Relaxed structures from a DFT study of H at the coincidence interface of Ru(0001) with N-terminated WC-type TaN(0001)

They can include metastable forms and reference structures, such as a clean host or a free molecule. Learned potentials proposed many of the starting structures, and made any amorphous part.

A periodic cell (HN52Ru96Ta39), relaxed in r2SCAN with the first 42 atoms held:
188
Lattice="10.8172 0 0 -5.4086 9.368 0 -5.4086 3.1227 22.3276" pbc="T T T"
Ta 5.382 3.135 19.034
Ta -2.513 3.827 19.01
Ta 0.411 4.533 19.034
Ta 3.305 5.283 19.022
Ta -4.585 6.02 19.01
Ta -1.65 6.718 19.01
Ta 1.244 7.453 19.029
Ta -6.669 8.159 19.029
Ta -3.723 8.896 19.034
Ta -0.824 9.621 19.022
Ta -8.732 10.321 19.029
Ta -5.82 11.028 19.022
Ta -2.916 11.767 19.061
N -2.916 5.522 20.111
N -0.888 3.342 20.158
N -5.817 4.856 20.158
N -0.02 6.228 20.165
N -4.975 7.676 20.165
N -2.042 8.367 20.158
N -9.161 12.029 20.165
N 2.049 4.13 20.273
N 2.893 6.957 20.268
N 0.831 9.142 20.268
N -7.063 9.834 20.268
N -4.194 10.517 20.273
N -1.194 11.285 20.273
Ru 2.553 5.537 21.945
Ru -0.228 10.146 21.945
Ru -5.663 10.25 21.945
Ru 3.923 3.107 22.012
Ru 1.165 3.283 22.012
Ru -6.988 7.843 22.005
Ru 1.131 7.888 22.005
Ru -8.298 10.202 22.005
Ru -3.017 10.175 22.012
Ru -4.207 3.129 22.051
Ru -1.509 3.239 22.06
Ru -5.596 5.445 22.06
Ru -2.916 5.522 22.095
Ru -0.198 5.599 22.051
Ru -4.342 7.836 22.051
Ru -1.642 7.881 22.06
Ru -2.915 5.522 1.735
Ru -0.219 0.83 1.789
Ru 2.487 0.838 1.8
Ru 5.209 0.835 1.789
Ru 7.916 0.832 1.752
Ru -1.559 3.182 1.754
Ru 1.146 3.187 1.801
Ru 3.85 3.174 1.8
Ru 6.574 3.17 1.759
Ru -0.213 5.547 1.76
Ru 2.491 5.533 1.789
Ru 5.198 5.518 1.753
Ru -4.287 7.849 1.759
Ru -1.565 7.867 1.753
Ru 1.14 7.878 1.752
Ru 3.835 7.855 1.753
Ru -0.201 2.396 3.903
Ru 2.495 2.399 3.93
Ru 5.199 2.399 3.904
Ru 7.913 2.394 3.886
Ru -1.558 4.742 3.869
Ru 1.143 4.74 3.907
Ru 3.842 4.735 3.904
Ru 6.551 4.737 3.868
Ru -2.918 7.087 3.867
Ru -0.209 7.094 3.886
Ru 2.488 7.086 3.906
Ru 5.19 7.077 3.886
Ru -4.265 9.425 3.907
Ru -1.563 9.433 3.903
Ru 1.148 9.431 3.905
Ru 3.851 9.416 3.908
Ru -1.564 3.18 6.035
Ru 6.56 3.179 6.038
Ru -2.914 5.525 6.016
Ru -0.212 5.533 6.038
Ru 5.202 5.521 6.041
Ru -4.269 7.857 6.041
Ru -1.562 7.865 6.039
Ru 1.146 7.87 6.046
Ru 3.844 7.865 6.048
Ru 2.498 10.2 6.042
Ru 1.145 3.186 6.065
Ru 3.856 3.179 6.065
Ru 2.498 5.532 6.053
Ru -5.623 10.201 6.057
Ru -2.916 10.201 6.065
Ru -0.201 10.204 6.058
Ru 6.56 4.741 8.141
Ru -1.585 4.754 8.132
Ru -2.914 7.081 8.142
Ru -0.209 2.363 8.176
Ru 2.502 2.397 8.197
Ru 5.21 2.388 8.187
Ru 7.901 2.384 8.154
Ru 3.842 4.748 8.188
Ru 1.183 4.768 8.184
Ru -0.202 7.101 8.159
Ru 2.494 7.085 8.202
Ru 5.192 7.086 8.162
Ru -4.28 9.425 8.191
Ru -1.552 9.429 8.187
Ru 1.149 9.426 8.197
Ru 3.85 9.425 8.198
H -0.178 4.006 9.259
Ru 3.897 3.108 10.222
Ru 6.63 3.138 10.215
Ru 5.218 5.429 10.225
Ru -2.92 5.53 10.193
Ru -0.216 5.646 10.244
Ru -4.334 7.817 10.222
Ru -1.648 7.903 10.224
Ru -2.989 10.209 10.222
Ru -1.531 3.22 10.265
Ru 1.237 3.229 10.288
Ru 2.542 5.498 10.345
Ru 3.857 7.812 10.284
Ru 1.089 7.898 10.284
Ru -0.259 10.205 10.34
Ru 2.549 10.242 10.283
Ru -5.594 10.238 10.35
N 4.19 1.928 12.021
N 2.052 4.106 12.027
N 2.909 6.946 11.983
N 0.818 9.135 11.982
N -7.06 9.85 11.986
N -4.176 10.536 12.018
N 7.028 2.672 12.116
N -0.886 3.346 12.14
N 5.007 4.848 12.126
N -0.006 6.197 12.13
N -4.946 7.7 12.116
N -2.05 8.364 12.127
N -2.916 5.523 12.166
Ta 2.491 2.398 13.228
Ta 1.252 7.452 13.239
Ta -6.668 8.165 13.237
Ta 2.08 10.318 13.237
Ta 5.38 3.127 13.265
Ta -2.518 3.825 13.268
Ta 0.414 4.535 13.274
Ta 3.311 5.285 13.253
Ta -4.586 6.022 13.264
Ta -1.65 6.715 13.267
Ta -3.73 8.9 13.265
Ta -0.826 9.617 13.252
Ta -5.824 11.028 13.26
N -3.755 2.633 14.741
N 2.072 4.071 14.731
N 4.972 4.811 14.747
N 0.004 6.24 14.744
N 2.902 6.966 14.712
N -4.999 7.692 14.74
N -2.068 8.413 14.746
N 0.834 9.13 14.712
N -7.076 9.837 14.713
N -4.156 10.566 14.73
N -1.258 11.293 14.73
N -0.836 3.34 14.753
N -2.917 5.522 14.759
Ta 2.492 2.399 16.145
Ta 5.397 3.122 16.144
Ta -2.502 3.835 16.141
Ta 0.413 4.553 16.146
Ta 3.318 5.281 16.14
Ta -4.585 6.006 16.14
Ta -1.663 6.724 16.141
Ta 1.245 7.445 16.136
Ta -6.662 8.164 16.136
Ta -3.743 8.889 16.144
Ta -0.833 9.611 16.139
Ta 2.077 10.324 16.136
Ta -5.826 11.04 16.142
N -3.752 2.633 17.539
N -0.833 3.341 17.538
N 4.971 4.808 17.536
N -2.917 5.522 17.522
N 0.003 6.243 17.54
N -5 7.689 17.539
N -2.069 8.416 17.536
N 2.071 4.071 17.561
N 2.898 6.964 17.556
N 0.835 9.133 17.555
N -7.073 9.836 17.556
N -4.152 10.565 17.561
N -1.257 11.296 17.56

A periodic cell (HN52Ru96Ta39), relaxed in r2SCAN with the first 42 atoms held:
188
Lattice="10.8172 0 0 -5.4086 9.368 0 -5.4086 3.1227 22.3276" pbc="T T T"
Ta 5.382 3.135 19.034
Ta -2.513 3.827 19.01
Ta 0.411 4.533 19.034
Ta 3.305 5.283 19.022
Ta -4.585 6.02 19.01
Ta -1.65 6.718 19.01
Ta 1.244 7.453 19.029
Ta -6.669 8.159 19.029
Ta -3.723 8.896 19.034
Ta -0.824 9.621 19.022
Ta -8.732 10.321 19.029
Ta -5.82 11.028 19.022
Ta -2.916 11.767 19.061
N -2.916 5.522 20.111
N -0.888 3.342 20.158
N -5.817 4.856 20.158
N -0.02 6.228 20.165
N -4.975 7.676 20.165
N -2.042 8.367 20.158
N -9.161 12.029 20.165
N 2.049 4.13 20.273
N 2.893 6.957 20.268
N 0.831 9.142 20.268
N -7.063 9.834 20.268
N -4.194 10.517 20.273
N -1.194 11.285 20.273
Ru 2.553 5.537 21.945
Ru -0.228 10.146 21.945
Ru -5.663 10.25 21.945
Ru 3.923 3.107 22.012
Ru 1.165 3.283 22.012
Ru -6.988 7.843 22.005
Ru 1.131 7.888 22.005
Ru -8.298 10.202 22.005
Ru -3.017 10.175 22.012
Ru -4.207 3.129 22.051
Ru -1.509 3.239 22.06
Ru -5.596 5.445 22.06
Ru -2.916 5.522 22.095
Ru -0.198 5.599 22.051
Ru -4.342 7.836 22.051
Ru -1.642 7.881 22.06
Ru -2.916 5.525 1.736
Ru -0.22 0.832 1.791
Ru 2.486 0.84 1.801
Ru 5.208 0.837 1.789
Ru 7.916 0.835 1.752
Ru -1.56 3.184 1.753
Ru 1.145 3.188 1.801
Ru 3.849 3.176 1.8
Ru 6.573 3.172 1.76
Ru -0.214 5.55 1.759
Ru 2.49 5.536 1.789
Ru 5.198 5.521 1.754
Ru -4.287 7.852 1.759
Ru -1.566 7.869 1.752
Ru 1.139 7.881 1.752
Ru 3.834 7.858 1.752
Ru -0.203 2.402 3.905
Ru 2.494 2.404 3.931
Ru 5.198 2.405 3.907
Ru 7.912 2.398 3.887
Ru -1.559 4.748 3.867
Ru 1.141 4.745 3.906
Ru 3.84 4.74 3.904
Ru 6.55 4.741 3.868
Ru -2.919 7.09 3.869
Ru -0.211 7.099 3.884
Ru 2.486 7.09 3.906
Ru 5.189 7.082 3.886
Ru -4.266 9.43 3.908
Ru -1.565 9.438 3.904
Ru 1.146 9.437 3.906
Ru 3.849 9.422 3.909
Ru -1.565 3.194 6.034
Ru 6.558 3.187 6.042
Ru -2.914 5.531 6.021
Ru -0.214 5.54 6.039
Ru 5.199 5.531 6.043
Ru -4.27 7.864 6.038
Ru -1.564 7.873 6.038
Ru 1.145 7.878 6.047
Ru 3.841 7.872 6.043
Ru 2.495 10.21 6.043
Ru 1.142 3.201 6.064
Ru 3.853 3.189 6.065
Ru 2.492 5.54 6.058
Ru -5.626 10.206 6.058
Ru -2.915 10.21 6.065
Ru -0.203 10.211 6.059
Ru 6.554 4.75 8.141
Ru -1.562 4.754 8.141
Ru -2.918 7.092 8.139
Ru -0.24 2.42 8.163
Ru 2.516 2.423 8.197
Ru 5.203 2.398 8.193
Ru 7.909 2.401 8.161
Ru 1.147 4.775 8.189
Ru 3.841 4.758 8.187
Ru -0.204 7.104 8.157
Ru 2.494 7.101 8.2
Ru 5.192 7.099 8.163
Ru -4.274 9.41 8.185
Ru -1.552 9.438 8.187
Ru 1.144 9.439 8.199
Ru 3.839 9.428 8.193
H 1.051 1.64 9.307
Ru 3.903 3.136 10.236
Ru 6.628 3.146 10.219
Ru -1.496 3.259 10.234
Ru 5.217 5.44 10.225
Ru -2.915 5.53 10.185
Ru -0.214 5.628 10.214
Ru -4.335 7.812 10.23
Ru -1.648 7.906 10.219
Ru 1.192 3.322 10.276
Ru 2.521 5.52 10.319
Ru 3.856 7.824 10.283
Ru 1.085 7.903 10.286
Ru -2.956 10.211 10.294
Ru -0.275 10.212 10.339
Ru 2.544 10.246 10.276
Ru -5.649 10.238 10.394
N 4.191 1.913 12.019
N 2.049 4.087 12.029
N 2.913 6.939 11.982
N 0.819 9.129 11.983
N -7.062 9.845 11.991
N -4.182 10.515 12.037
N 7.029 2.665 12.114
N -0.881 3.345 12.129
N 5.004 4.84 12.122
N -0.013 6.181 12.119
N -4.945 7.696 12.121
N -2.046 8.357 12.126
N -2.915 5.518 12.162
Ta 2.496 2.386 13.232
Ta 1.252 7.441 13.233
Ta -6.669 8.157 13.239
Ta 2.078 10.312 13.239
Ta 5.38 3.122 13.265
Ta -2.517 3.819 13.262
Ta 0.417 4.528 13.269
Ta 3.31 5.277 13.252
Ta -4.585 6.014 13.262
Ta -1.647 6.708 13.265
Ta -3.727 8.891 13.273
Ta -0.823 9.608 13.256
Ta -5.824 11.026 13.261
N -3.755 2.629 14.739
N -0.836 3.335 14.749
N 2.074 4.065 14.732
N 4.972 4.805 14.745
N 0.006 6.234 14.741
N 2.902 6.96 14.711
N -4.998 7.686 14.742
N -2.065 8.407 14.748
N 0.835 9.124 14.711
N -7.077 9.833 14.714
N -4.155 10.56 14.736
N -1.257 11.288 14.731
N -2.916 5.516 14.756
Ta 2.493 2.395 16.146
Ta 5.398 3.119 16.143
Ta -2.502 3.831 16.139
Ta 0.414 4.55 16.145
Ta 3.318 5.278 16.139
Ta -4.585 6.002 16.139
Ta -1.662 6.72 16.14
Ta 1.246 7.44 16.134
Ta -6.662 8.16 16.136
Ta -3.742 8.884 16.146
Ta -0.832 9.606 16.14
Ta 2.077 10.321 16.136
Ta -5.825 11.037 16.142
N -3.751 2.632 17.539
N -0.833 3.339 17.537
N 4.971 4.806 17.536
N -2.916 5.519 17.521
N 0.003 6.24 17.539
N -5 7.686 17.539
N -2.068 8.413 17.537
N 2.071 4.069 17.561
N 2.898 6.962 17.555
N 0.835 9.13 17.555
N -7.073 9.834 17.556
N -4.152 10.563 17.562
N -1.257 11.294 17.561

A periodic cell (HN52Ru95Ta39), relaxed in r2SCAN with the first 42 atoms held:
187
Lattice="10.8172 0 0 -5.4086 9.368 0 -5.4086 3.1227 22.3276" pbc="T T T"
Ta 5.382 3.135 19.034
Ta -2.513 3.827 19.01
Ta 0.411 4.533 19.034
Ta 3.305 5.283 19.022
Ta -4.585 6.02 19.01
Ta -1.65 6.718 19.01
Ta 1.244 7.453 19.029
Ta -6.669 8.159 19.029
Ta -3.723 8.896 19.034
Ta -0.824 9.621 19.022
Ta -8.732 10.321 19.029
Ta -5.82 11.028 19.022
Ta -2.916 11.767 19.061
N -2.916 5.522 20.111
N -0.888 3.342 20.158
N -5.817 4.856 20.158
N -0.02 6.228 20.165
N -4.975 7.676 20.165
N -2.042 8.367 20.158
N -9.161 12.029 20.165
N 2.049 4.13 20.273
N 2.893 6.957 20.268
N 0.831 9.142 20.268
N -7.063 9.834 20.268
N -4.194 10.517 20.273
N -1.194 11.285 20.273
Ru 2.553 5.537 21.945
Ru -0.228 10.146 21.945
Ru -5.663 10.25 21.945
Ru 3.923 3.107 22.012
Ru 1.165 3.283 22.012
Ru -6.988 7.843 22.005
Ru 1.131 7.888 22.005
Ru -8.298 10.202 22.005
Ru -3.017 10.175 22.012
Ru -4.207 3.129 22.051
Ru -1.509 3.239 22.06
Ru -5.596 5.445 22.06
Ru -2.916 5.522 22.095
Ru -0.198 5.599 22.051
Ru -4.342 7.836 22.051
Ru -1.642 7.881 22.06
Ru -2.902 5.521 1.741
Ru -0.205 0.827 1.791
Ru 2.499 0.835 1.813
Ru 5.221 0.833 1.791
Ru 7.928 0.829 1.756
Ru -1.545 3.177 1.757
Ru 1.155 3.181 1.805
Ru 3.862 3.17 1.804
Ru 6.584 3.165 1.763
Ru -0.202 5.543 1.764
Ru 2.504 5.53 1.793
Ru 5.213 5.514 1.757
Ru -4.272 7.846 1.762
Ru -1.553 7.864 1.757
Ru 1.152 7.875 1.756
Ru 3.848 7.851 1.755
Ru -0.17 2.383 3.926
Ru 2.525 2.384 3.939
Ru 5.223 2.391 3.927
Ru 7.941 2.386 3.89
Ru -1.529 4.733 3.876
Ru 1.17 4.73 3.911
Ru 3.87 4.727 3.907
Ru 6.578 4.73 3.875
Ru -2.888 7.082 3.889
Ru -0.183 7.084 3.888
Ru 2.516 7.077 3.908
Ru 5.218 7.069 3.889
Ru -4.234 9.415 3.921
Ru -1.538 9.427 3.918
Ru 1.176 9.423 3.911
Ru 3.879 9.409 3.91
Ru -1.51 3.168 6.049
Ru 6.604 3.164 6.05
Ru -2.869 5.514 6.03
Ru -0.163 5.513 6.048
Ru 5.247 5.51 6.044
Ru 3.893 7.849 6.049
Ru 1.192 7.856 6.047
Ru 1.185 3.172 6.078
Ru 3.895 3.167 6.077
Ru 2.535 5.514 6.06
Ru -4.224 7.843 6.052
Ru -1.512 7.85 6.056
Ru -5.574 10.189 6.074
Ru -2.866 10.189 6.121
Ru -0.151 10.192 6.064
Ru 2.547 10.187 6.058
Ru -1.504 4.728 8.14
Ru 6.613 4.724 8.136
Ru -0.134 2.367 8.208
Ru 2.567 2.387 8.24
Ru 5.26 2.374 8.2
Ru 7.972 2.376 8.15
Ru 1.211 4.724 8.216
Ru 3.898 4.731 8.181
Ru -2.853 7.074 8.16
Ru -0.133 7.066 8.159
Ru 2.554 7.066 8.206
Ru 5.255 7.069 8.175
Ru -4.221 9.407 8.24
Ru -1.482 9.41 8.235
Ru 1.21 9.405 8.2
Ru 3.914 9.4 8.2
H -2.864 10.163 9.194
Ru 6.708 3.114 10.206
Ru -1.428 3.227 10.218
Ru 5.266 5.401 10.214
Ru -2.872 5.503 10.186
Ru -0.171 5.59 10.22
Ru 3.994 3.1 10.289
Ru 1.257 3.198 10.318
Ru 2.591 5.47 10.331
Ru -4.28 7.773 10.272
Ru -1.572 7.834 10.254
Ru 3.926 7.797 10.293
Ru 1.164 7.875 10.289
Ru -0.086 10.177 10.336
Ru 2.639 10.221 10.273
Ru -5.52 10.28 10.369
N 4.135 1.937 11.989
N 2.01 4.123 12.021
N 2.862 6.961 11.965
N 0.771 9.133 12.003
N -7.116 9.865 12.022
N -4.278 10.598 12.002
N 6.989 2.692 12.13
N -0.923 3.366 12.137
N 4.974 4.853 12.119
N -0.048 6.208 12.115
N -5.016 7.702 12.104
N -2.134 8.392 12.063
N -2.945 5.545 12.16
Ta 2.446 2.407 13.184
Ta 3.275 5.3 13.247
Ta 1.21 7.458 13.241
Ta -6.714 8.172 13.245
Ta -3.786 8.928 13.214
Ta -0.88 9.623 13.215
Ta 2.03 10.326 13.237
Ta 5.333 3.138 13.26
Ta -2.555 3.848 13.261
Ta 0.376 4.554 13.269
Ta -4.621 6.032 13.266
Ta -1.684 6.743 13.26
Ta -5.874 11.043 13.26
N -3.788 2.645 14.742
N 2.043 4.082 14.723
N 4.944 4.818 14.741
N -0.023 6.253 14.739
N 2.874 6.971 14.71
N -5.029 7.699 14.733
N -2.102 8.429 14.722
N 0.802 9.137 14.711
N -7.11 9.841 14.722
N -4.189 10.576 14.718
N -1.293 11.298 14.715
N -0.868 3.354 14.751
N -2.941 5.534 14.752
Ta 2.47 2.405 16.133
Ta 5.374 3.127 16.14
Ta -2.524 3.843 16.139
Ta 0.391 4.561 16.143
Ta 3.297 5.286 16.137
Ta -4.605 6.014 16.137
Ta -1.685 6.735 16.134
Ta 1.223 7.452 16.135
Ta -6.683 8.17 16.136
Ta -3.766 8.896 16.128
Ta -0.857 9.617 16.126
Ta 2.053 10.331 16.135
Ta -5.848 11.047 16.14
N -3.766 2.638 17.538
N -0.847 3.345 17.537
N 4.958 4.812 17.535
N -2.93 5.528 17.52
N -0.012 6.248 17.538
N -5.01 7.694 17.536
N -2.084 8.422 17.53
N 2.058 4.073 17.558
N 2.886 6.967 17.555
N 0.819 9.137 17.553
N -7.086 9.84 17.557
N -4.164 10.568 17.556
N -1.272 11.299 17.556

A periodic cell (HN52Ru96Ta39), relaxed in r2SCAN with the first 42 atoms held:
188
Lattice="10.8172 0 0 -5.4086 9.368 0 -5.4086 3.1227 22.3276" pbc="T T T"
Ta 5.382 3.135 19.034
Ta -2.513 3.827 19.01
Ta 0.411 4.533 19.034
Ta 3.305 5.283 19.022
Ta -4.585 6.02 19.01
Ta -1.65 6.718 19.01
Ta 1.244 7.453 19.029
Ta -6.669 8.159 19.029
Ta -3.723 8.896 19.034
Ta -0.824 9.621 19.022
Ta -8.732 10.321 19.029
Ta -5.82 11.028 19.022
Ta -2.916 11.767 19.061
N -2.916 5.522 20.111
N -0.888 3.342 20.158
N -5.817 4.856 20.158
N -0.02 6.228 20.165
N -4.975 7.676 20.165
N -2.042 8.367 20.158
N -9.161 12.029 20.165
N 2.049 4.13 20.273
N 2.893 6.957 20.268
N 0.831 9.142 20.268
N -7.063 9.834 20.268
N -4.194 10.517 20.273
N -1.194 11.285 20.273
Ru 2.553 5.537 21.945
Ru -0.228 10.146 21.945
Ru -5.663 10.25 21.945
Ru 3.923 3.107 22.012
Ru 1.165 3.283 22.012
Ru -6.988 7.843 22.005
Ru 1.131 7.888 22.005
Ru -8.298 10.202 22.005
Ru -3.017 10.175 22.012
Ru -4.207 3.129 22.051
Ru -1.509 3.239 22.06
Ru -5.596 5.445 22.06
Ru -2.916 5.522 22.095
Ru -0.198 5.599 22.051
Ru -4.342 7.836 22.051
Ru -1.642 7.881 22.06
Ru -2.915 5.519 1.736
Ru -0.218 0.827 1.788
Ru 2.487 0.835 1.8
Ru 5.209 0.831 1.789
Ru 7.917 0.829 1.752
Ru -1.559 3.179 1.752
Ru 1.146 3.183 1.8
Ru 3.85 3.171 1.8
Ru 6.575 3.167 1.759
Ru -0.213 5.544 1.76
Ru 2.492 5.53 1.789
Ru 5.199 5.515 1.753
Ru -4.287 7.846 1.758
Ru -1.565 7.863 1.752
Ru 1.14 7.875 1.752
Ru 3.836 7.851 1.752
Ru -0.2 2.39 3.902
Ru 2.495 2.391 3.928
Ru 5.201 2.392 3.905
Ru 7.915 2.386 3.885
Ru -1.556 4.736 3.867
Ru 1.143 4.733 3.904
Ru 3.842 4.729 3.904
Ru 6.553 4.729 3.867
Ru -2.916 7.078 3.869
Ru -0.208 7.087 3.884
Ru 2.489 7.078 3.904
Ru 5.191 7.07 3.886
Ru -4.264 9.418 3.904
Ru -1.563 9.425 3.902
Ru 1.149 9.424 3.904
Ru 3.852 9.409 3.905
Ru -1.556 3.172 6.033
Ru 6.563 3.168 6.039
Ru -2.912 5.512 6.021
Ru -0.21 5.52 6.04
Ru 5.204 5.509 6.039
Ru -4.268 7.847 6.036
Ru -1.56 7.853 6.038
Ru 1.147 7.858 6.044
Ru 3.845 7.852 6.046
Ru 2.501 10.187 6.043
Ru 1.143 3.176 6.064
Ru 3.854 3.168 6.058
Ru 2.494 5.52 6.059
Ru -5.621 10.191 6.057
Ru -2.916 10.19 6.063
Ru -0.2 10.19 6.056
Ru 7.925 2.367 8.142
Ru -1.552 4.727 8.135
Ru 6.56 4.724 8.144
Ru -2.913 7.074 8.135
Ru -0.204 2.377 8.185
Ru 2.497 2.386 8.193
Ru 5.202 2.367 8.171
Ru 1.151 4.742 8.192
Ru 3.837 4.729 8.175
Ru -0.197 7.079 8.162
Ru 2.496 7.073 8.199
Ru 5.196 7.075 8.158
Ru -4.275 9.412 8.19
Ru -1.55 9.414 8.184
Ru 1.15 9.409 8.198
Ru 3.855 9.401 8.195
Ru 6.639 3.037 10.194
Ru 3.889 3.087 10.22
Ru -1.479 3.223 10.225
Ru 1.192 3.23 10.229
Ru 5.15 5.441 10.222
Ru -2.854 5.546 10.189
Ru -0.214 5.596 10.224
Ru -4.33 7.812 10.222
Ru -1.647 7.889 10.224
Ru -2.985 10.2 10.226
Ru 2.526 5.455 10.34
Ru 3.867 7.781 10.289
Ru 1.095 7.871 10.291
Ru -5.593 10.241 10.34
Ru -0.259 10.19 10.338
Ru 2.568 10.216 10.277
H -4.215 4.647 10.775
N 4.195 1.948 12.019
N 2.052 4.115 12.024
N 2.902 6.959 11.983
N 0.818 9.146 11.976
N -7.063 9.857 11.988
N -4.178 10.542 12.016
N 7.019 2.669 12.126
N -0.892 3.365 12.125
N -0.011 6.202 12.116
N -4.945 7.701 12.115
N -2.051 8.373 12.124
N 4.965 4.888 12.153
N -2.884 5.556 12.181
Ta 2.491 2.406 13.224
Ta 1.247 7.461 13.239
Ta -6.668 8.174 13.236
Ta -0.829 9.629 13.248
Ta 2.078 10.324 13.236
Ta 5.381 3.15 13.277
Ta -2.528 3.834 13.271
Ta 0.413 4.543 13.264
Ta 3.292 5.296 13.263
Ta -4.581 6.023 13.278
Ta -1.64 6.734 13.275
Ta -3.733 8.911 13.263
Ta -5.828 11.042 13.253
N -3.759 2.642 14.746
N -0.839 3.346 14.746
N 2.068 4.076 14.733
N 0.005 6.247 14.744
N 2.899 6.975 14.715
N -5 7.698 14.739
N -2.069 8.423 14.748
N 0.832 9.137 14.711
N -7.076 9.844 14.712
N -4.158 10.573 14.729
N -1.261 11.3 14.728
N 4.972 4.817 14.758
N -2.918 5.526 14.766
Ta 2.49 2.403 16.144
Ta 5.396 3.127 16.147
Ta -2.503 3.839 16.142
Ta 0.411 4.558 16.144
Ta 3.316 5.287 16.143
Ta -4.586 6.011 16.143
Ta -1.663 6.73 16.143
Ta 1.244 7.45 16.137
Ta -6.663 8.17 16.136
Ta -3.744 8.895 16.143
Ta -0.834 9.616 16.138
Ta 2.075 10.33 16.135
Ta -5.827 11.045 16.139
N -3.752 2.636 17.54
N -0.833 3.343 17.537
N 4.969 4.811 17.539
N -2.917 5.525 17.523
N 0.002 6.246 17.54
N -5 7.693 17.54
N -2.07 8.42 17.537
N 2.069 4.073 17.561
N 2.897 6.968 17.557
N 0.834 9.136 17.555
N -7.074 9.839 17.556
N -4.154 10.568 17.561
N -1.259 11.299 17.561
